Relaxed crystal structures

ScZrNb (I4mm), relaxed in PBEsol:
{"group": "I4mm", "cell": {"a": 3.581, "c": 9.642}, "sites": [["Zr", "2a", 0, 0, 0], ["Sc", "2a", 0, 0, 0.3094], ["Nb", "2a", 0, 0, 0.6351]]}
